Relaxed structures: I-43d Bi4Si3O12(110) on I23 Bi12GeO20(110)

1 cell of Bi4Si3O12(110) on 1 of Bi12GeO20(110), with [1-1-1] along [1-1-1]; the film is strained by −1.2% and −1.2% in the plane and +0.8% along its normal. The learned potential PET-MAD placed the film on the substrate, for up to three pairs of terminations. DFT then relaxed up to 6 Å on each side of the interface, with the rest of the substrate held and the rest of the film rigid, and the same atoms of each slab alone.

The interface (56 Bi, 3 Ge, 120 O and 15 Si atoms), relaxed in r2SCAN+rVV10:
194
Lattice="8.7578 0 0 -2.9193 8.257 0 0 0 56" pbc="T T F"
Bi 3.986 3.894 7.569
O 4.579 6.088 7.872
O 2.211 4.739 8.174
O -1.004 3.807 8.266
O 2.108 8.01 8.406
Bi 6.62 5.677 8.709
Bi 2.961 0.207 8.764
O 3.488 2.208 8.919
O 5.245 4.147 9.353
Bi 2.96 6.446 9.395
O 0.713 0.889 9.527
Bi 0.623 3.514 9.511
Bi 6.081 2.1 9.871
O 0.503 5.673 10.038
O 6.378 6.574 10.794
O 3.364 0.032 10.866
Ge 0.044 0.052 10.895
O 7.042 0.07 10.93
O 7.624 3.202 10.963
O 5.091 2.379 11.74
Bi 2.974 1.863 12.046
Bi 0.081 6.318 11.961
Bi 4.885 4.929 12.282
O 0.633 0.744 12.405
O 2.174 6.314 12.567
O 0.747 4.045 12.793
Bi -0.931 2.827 13.091
Bi 3.039 8.068 13.306
O 6.607 4.652 13.448
O 3.513 0.578 13.622
O 3.687 3.736 13.675
O 4.696 6.641 13.713
Bi 1.988 4.601 14.527
Bi -2.164 7.536 14.45
O 8.131 0.593 15.303
O 1.776 2.512 15.264
O 2.293 7.633 15.356
O -0.735 3.651 15.529
Bi 3.675 1.426 15.672
Bi 5.895 4.193 15.887
O 6.432 6.185 16.21
O 2.293 0.031 16.383
O 3.51 4.964 16.617
Bi 0.119 2.151 16.704
Bi 3.675 7.552 16.92
Bi 0.119 6.295 17.031
O 6.432 1.494 17.21
O 3.51 2.458 18.064
O 1.147 4.128 18.064
Ge 2.919 4.128 18.064
O 6.348 4.128 18.064
O 1.776 7.361 18.064
O -0.735 6.563 18.918
Bi 5.895 2.211 19.097
Bi 5.895 5.982 19.209
Bi 1.988 0.829 19.424
O 3.51 4.964 19.511
O -0.735 2.172 19.745
O 3.687 8.126 19.918
Bi 1.988 6.955 20.241
Bi 0.119 3.94 20.457
O 3.687 0.524 20.599
O 6.432 4.706 20.772
O -2.151 7.864 20.825
O 1.776 2.512 20.864
Bi 3.675 3.408 21.601
Bi 7.827 0.472 21.678
O 4.696 6.641 22.415
O -0.627 3.505 22.506
O 2.293 4.722 22.453
O 2.184 7.78 22.68
Bi 6.594 5.554 22.822
Bi 2.976 0.064 23.038
O 3.559 2.043 23.35
O 5.214 4.176 23.55
O 0.624 0.84 23.699
Bi 3.056 6.304 23.854
Bi 0.776 3.435 24.049
Bi 5.932 2.172 24.139
O 0.563 5.564 24.453
O 6.999 0.021 25.044
Ge 0.007 0.039 25.156
O -2.323 6.632 25.173
O 0.491 8.194 25.193
O -1.108 3.211 25.26
O 5.089 2.385 26.038
Bi -0.093 6.395 26.275
Bi 2.903 1.793 26.475
O 0.545 0.928 26.575
Bi 4.886 4.843 26.574
O 2.044 6.299 27.011
Bi -0.949 2.728 27.344
Bi 5.723 0.037 27.416
O 0.677 3.953 27.599
O 3.481 3.663 27.745
O 6.538 4.499 27.778
O 3.646 0.456 27.874
O 4.394 6.239 28.273
Bi 2.241 4.962 28.779
O 6.371 0.694 29.397
Bi 5.8 5.734 29.802
O 4.299 4.392 30.412
Si 6.528 0.056 30.849
O 2.042 3.33 30.941
O 4.89 7.308 31.001
Bi 0.244 2.164 31.169
O 2.295 7.503 31.361
O -0.274 6.249 31.545
Si 3.528 3.55 31.565
O 6.955 1.248 31.906
O 4.225 2.117 31.921
Bi 0.603 8.221 32.315
O -0.576 3.651 32.371
O 6.183 5.22 32.464
Si -0.951 5.244 32.589
O 1.066 1.36 32.905
O 3.488 4.419 32.965
Bi 4.582 6.293 33.415
Bi 6.063 2.392 33.505
O 4.961 0.476 34.05
O -0.44 5.534 34.118
Si 0.477 0.982 34.394
O 7.684 1.414 34.63
O -2.328 7.63 34.57
Bi 1.639 4.23 34.67
O 2.435 6.261 34.842
O 5.33 5.216 35.169
Si 1.905 7.711 35.338
O 1.352 1.829 35.474
O 0.339 7.732 35.764
O 5.678 2.754 36.012
O 3.256 3.724 36.049
Bi -1.29 6.305 35.977
Si 4.821 4.114 36.244
O 0.611 4.737 36.563
O 2.76 8.187 36.63
Bi 7.081 1.524 37.143
Bi 2.702 1.526 37.161
O 4.99 4.738 37.742
O -1.619 8.19 37.673
Si 0.442 4.114 38.06
O 1.302 2.755 38.294
O -1.121 3.718 38.259
Bi 3.091 6.306 38.329
O 4.719 7.735 38.541
O 5.692 1.868 38.811
Si -2.474 7.718 38.977
O 0.968 5.21 39.144
O -1.938 6.249 39.415
Bi 6.015 4.236 39.626
O 3.265 1.366 39.667
O 2.067 7.662 39.701
Si 4.833 1.011 39.897
O 3.908 5.509 40.212
O 0.603 0.424 40.282
Bi 1.635 2.278 40.797
Bi 0.178 6.405 40.807
O -0.857 4.553 41.323
O 5.367 1.379 41.393
Si 3.374 5.138 41.707
O 3.524 3.532 41.904
O 1.805 5.492 41.937
Bi 7.473 0.106 41.977
O -0.479 2.12 42.188
O 2.426 1.083 42.46
Si -1.008 3.575 42.618
O 4.205 6.039 42.762
O 6.181 3.575 43.023
Bi 4.52 2.17 43.29
O -0.198 6.871 43.304
O -2.598 7.943 43.369
Si -1.022 8.25 43.551
O 6.365 0.488 43.81
O -0.213 4.047 44.001
Bi 5.746 5.596 44.267
Bi 1.33 5.719 44.489
O 4.254 4.12 44.846
O 2.15 0.575 45.061
Si 6.482 0.104 45.39
O 4.544 7.051 45.655
Bi 0.059 2.505 45.76
O 1.898 3.862 45.761
O 2.047 7.823 45.786
O -0.041 6.152 46.147
Si 3.459 3.731 46.238
O 6.983 1.338 46.269
O 6.255 5.122 46.444
O 3.82 2.22 46.643
Bi 3.255 0.204 46.826
Si -1.004 5.28 47.161
O -0.436 3.778 47.322
O 3.696 4.759 47.475
Bi 5.046 6.317 47.73
O -1.461 6.192 48.407

The strained slab of I-43d Bi4Si3O12(110) alone (20 Bi, 60 O and 15 Si atoms), relaxed in r2SCAN+rVV10:
95
Lattice="8.7578 0 0 -2.9193 8.257 0 0 0 32" pbc="T T F"
O 4.477 8.171 6.588
Bi 5.332 6.088 7.266
O 4.284 4.308 7.507
O 4.773 0.075 7.663
Si 6.378 0.043 7.828
Bi 0.178 2.379 8.155
O 1.853 3.623 8.41
O -0.07 6.282 8.635
O 3.804 6.84 8.554
O 6.878 1.251 8.834
Si 3.419 3.737 8.76
O 4.044 2.288 9.203
O -0.989 3.774 9.218
Bi 3.432 0.109 9.252
O 6.177 5.841 9.342
Si -1.002 5.392 9.577
O 0.908 1.387 9.872
O 3.583 4.601 10.156
Bi 6.021 2.396 10.492
Bi 4.444 6.513 10.724
O 4.998 0.374 10.988
O -0.558 5.458 11.144
Si 0.456 1.027 11.407
O -2.259 7.699 11.638
O 7.649 1.397 11.658
Bi 1.63 4.222 11.692
O 2.403 6.245 11.972
O 5.385 5.212 12.219
Si 1.875 7.726 12.365
O 1.35 1.895 12.461
O 0.325 7.744 12.789
O 5.664 2.765 13.037
Bi -1.304 6.316 13.002
O 3.242 3.735 13.074
Si 4.807 4.126 13.269
O 0.597 4.748 13.587
O 2.746 8.198 13.655
Bi 2.688 1.537 14.185
Bi 7.067 1.535 14.168
O -1.633 8.201 14.698
O 4.976 4.75 14.767
Si 0.428 4.125 15.085
O 1.288 2.767 15.318
O -1.135 3.729 15.284
Bi 3.077 6.318 15.354
O 4.705 7.746 15.566
O 5.678 1.879 15.836
Si -2.488 7.73 16.002
O 0.954 5.221 16.169
O -1.952 6.26 16.439
O 3.251 1.377 16.692
Bi 6.001 4.247 16.651
O 2.053 7.673 16.726
Si 4.819 1.022 16.922
O 3.894 5.52 17.237
O 0.589 0.436 17.306
Bi 1.621 2.289 17.821
Bi 0.164 6.417 17.832
O -0.871 4.564 18.348
O 5.353 1.39 18.418
Si 3.36 5.149 18.732
O 3.51 3.544 18.929
Bi 7.459 0.117 19.002
O 1.791 5.504 18.961
O -0.493 2.131 19.213
O 2.412 1.095 19.485
Si -1.022 3.587 19.643
O 4.191 6.05 19.787
O 6.167 3.586 20.047
Bi 4.506 2.182 20.315
O -0.212 6.883 20.328
O -2.612 7.954 20.394
Si 1.883 0.005 20.576
O 6.351 0.499 20.835
O -0.227 4.059 21.026
Bi 5.732 5.607 21.291
Bi 1.316 5.73 21.514
O 4.24 4.131 21.87
O 2.136 0.587 22.086
Si 6.468 0.116 22.415
O 4.53 7.063 22.68
Bi 0.045 2.516 22.785
O 1.884 3.873 22.786
O 2.033 7.835 22.811
O -0.055 6.163 23.172
O 6.969 1.349 23.294
Si 3.445 3.742 23.263
O 6.24 5.134 23.468
O 3.807 2.232 23.668
Bi 3.241 0.215 23.851
Si -1.018 5.291 24.186
O -0.45 3.789 24.347
O 3.682 4.77 24.499
Bi 5.032 6.328 24.754
O -1.475 6.203 25.432
